Relaxed surfaces of KCu4S3 (P4/mmm)

Miller indices refer to the conventional cell with roughly a = 3.9 Å, c = 9.3 Å. A slab's termination, or an adsorbate's site, needn't be the most stable one. Unless it was free, the lattice is the bulk crystal's, which may come from another functional.

A (001) slab with H added as an adsorbate (8 Cu, 1 H, 2 K and 6 S atoms), relaxed in r2SCAN with the first 9 atoms held:
17
Lattice="5.4441 0 0 0 5.4441 0 0 0 24.8908" pbc="T T F"
K 0 0 6.972
S 2.722 0 8.448
S 0 2.722 8.448
Cu 1.395 1.395 9.705
Cu 4.049 1.395 9.705
Cu 1.395 4.049 9.705
Cu 4.049 4.049 9.705
S 0 0 11.169
S 2.722 2.722 11.222
Cu 1.418 1.257 12.621
Cu 4.027 1.259 12.62
Cu 1.418 4.187 12.621
Cu 4.027 4.185 12.62
S 0.003 2.722 13.756
S 2.724 0 14.09
H 0.005 2.722 15.14
K 2.725 2.722 15.392

A (001) slab with CH3 added as an adsorbate (1 C, 8 Cu, 3 H, 2 K and 6 S atoms), relaxed in r2SCAN with the first 9 atoms held:
20
Lattice="5.4441 0 0 0 5.4441 0 0 0 24.8908" pbc="T T F"
K 0 0 6.972
S 2.722 0 8.448
S 0 2.722 8.448
Cu 1.395 1.395 9.705
Cu 4.049 1.395 9.705
Cu 1.395 4.049 9.705
Cu 4.049 4.049 9.705
S 0 0 11.169
S 2.722 2.722 11.222
Cu 1.469 1.095 12.426
Cu 3.975 1.095 12.426
Cu 1.373 3.887 12.759
Cu 4.071 3.887 12.759
S 2.722 5.431 13.979
S 0 2.964 14.331
K 2.722 2.559 15.492
H 0.881 4.792 15.696
H 4.564 4.792 15.696
C 0 4.148 15.758
H 0 3.594 16.703

A (001) slab (8 Cu, 2 K and 6 S atoms), relaxed in r2SCAN with the first 9 atoms held:
16
Lattice="5.4441 0 0 0 5.4441 0 0 0 24.8908" pbc="T T F"
K 0 0 6.972
S 2.722 0 8.448
S 0 2.722 8.448
Cu 1.395 1.395 9.705
Cu 4.049 1.395 9.705
Cu 1.395 4.049 9.705
Cu 4.049 4.049 9.705
S 0 0 11.169
S 2.722 2.722 11.222
Cu 1.322 1.333 12.687
Cu 4.103 1.327 12.693
Cu 1.322 4.111 12.687
Cu 4.103 4.117 12.693
S 5.434 2.722 13.947
S 2.708 0 13.952
K 2.711 2.722 15.428
